Relaxed structures from a DFT study of interstitial Pt in PtAl (P213)

They can include metastable forms and reference structures, such as a clean host or a free molecule. Learned potentials proposed many of the starting structures, and made any amorphous part.

A periodic cell (Al64Pt65), relaxed in r2SCAN:
129
Lattice="9.7591 9.7591 0 9.7591 0 9.7591 9.7591 -9.7591 0" pbc="T T T"
Pt 10.517 -9.025 0.746
Al 11.401 -6.584 0.687
Pt 10.496 -4.11 0.744
Al 6.584 3.189 0.734
Al 11.447 3.205 0.733
Pt 5.64 -4.122 0.769
Pt 15.398 -4.136 0.77
Al 6.567 -1.685 0.769
Al 11.442 -1.678 0.754
Al 16.324 -1.687 0.765
Pt 10.51 0.744 0.762
Pt 15.405 0.738 0.787
Pt 5.654 0.757 0.752
Al 16.318 3.197 0.761
Pt 10.53 5.628 0.778
Al 11.431 8.092 0.795
Pt 13.861 -6.62 1.532
Al 12.927 -4.11 1.637
Pt 8.977 -6.588 1.655
Al 8.075 -4.123 1.677
Pt 4.145 -1.665 1.715
Pt 9.011 -1.692 1.69
Pt 13.907 -1.657 1.656
Pt 18.765 -1.687 1.686
Al 3.198 0.749 1.69
Al 8.09 0.752 1.683
Al 12.96 0.761 1.679
Al 17.844 0.754 1.686
Pt 9.035 3.174 1.664
Pt 13.886 3.193 1.676
Al 8.116 5.647 1.666
Al 12.981 5.623 1.739
Pt 11.3 -5.703 3.034
Pt 16.483 -5.655 3.146
Al 10.536 -3.217 3.216
Al 15.468 -3.168 3.19
Pt 6.576 -0.764 3.19
Pt 21.209 -0.779 3.209
Pt 11.429 -0.745 3.175
Pt 16.345 -0.747 3.197
Al 20.27 1.61 3.167
Al 5.656 1.67 3.184
Al 10.522 1.674 3.196
Al 15.413 1.697 3.199
Pt 11.451 4.108 3.193
Pt 16.314 4.125 3.192
Al 10.532 6.547 3.211
Al 15.405 6.561 3.201
Al 14.162 -5.594 3.674
Pt 13.023 -3.036 3.98
Pt 12.98 -8.043 4.117
Pt 8.065 -3.176 4.108
Pt 17.857 -3.21 4.129
Al 8.998 -0.755 4.122
Al 18.746 -0.796 4.111
Al 13.903 -0.688 4.08
Pt 8.089 1.68 4.121
Pt 12.957 1.699 4.108
Pt 17.849 1.68 4.135
Al 9.06 4.097 4.135
Al 13.88 4.122 4.118
Al 18.716 4.152 4.109
Pt 12.971 6.565 4.13
Al 13.873 9.025 4.126
Pt 12.636 -5.317 5.316
Pt 15.428 -9.038 5.594
Al 16.332 -6.546 5.639
Al 16.329 -1.692 5.636
Al 11.43 -1.637 5.606
Pt 10.513 0.765 5.633
Pt 15.421 0.784 5.619
Al 20.753 2.917 5.592
Al 11.438 3.199 5.636
Al 16.279 3.217 5.622
Pt 15.379 5.65 5.636
Al 16.318 8.079 5.64
Pt 15.363 -4.118 5.66
Pt 20.273 -4.131 5.65
Pt 10.355 -3.98 5.702
Al 21.215 -1.74 5.661
Pt 20.226 0.595 5.654
Pt 13.94 -1.533 6.54
Al 22.719 0.748 6.545
Al 12.943 0.8 6.54
Pt 18.756 -6.567 6.565
Al 17.812 -4.127 6.553
Pt 8.976 -1.657 6.587
Pt 18.743 -1.716 6.584
Pt 23.645 -1.677 6.566
Al 17.814 0.735 6.569
Al 8.082 0.76 6.561
Pt 13.879 3.2 6.558
Pt 18.611 3.218 6.619
Al 12.957 5.64 6.559
Al 17.767 5.678 6.582
Pt 14.123 -6.801 6.8
Al 12.912 -3.675 6.841
Pt 21.196 4.098 8.042
Pt 16.357 -5.595 8.107
Pt 21.188 -5.638 8.059
Al 15.408 -3.185 8.094
Al 20.276 -3.203 8.084
Pt 11.456 -0.771 8.078
Pt 16.321 -0.753 8.092
Pt 21.201 -0.77 8.078
Pt 26.1 -0.788 8.085
Al 10.52 1.666 8.062
Al 15.395 1.684 8.074
Al 20.264 1.663 8.087
Pt 16.294 4.139 8.101
Al 15.382 6.559 8.092
Al 20.246 6.568 8.148
Al 25.251 1.587 8.171
Pt 17.867 -8.086 9.021
Al 18.759 -5.641 8.997
Pt 17.842 -3.191 9.014
Pt 22.713 -3.193 8.993
Al 18.763 -0.77 9.006
Al 23.64 -0.762 8.998
Al 13.889 -0.735 9.023
Pt 12.94 1.657 8.973
Pt 17.832 1.666 9.001
Pt 22.673 1.651 9.036
Al 13.861 4.136 8.958
Al 18.77 4.122 9.009
Al 23.625 4.119 9.01
Pt 17.825 6.561 9.024
Al 18.765 8.993 9.004
Pt 12.974 -3.148 9.163
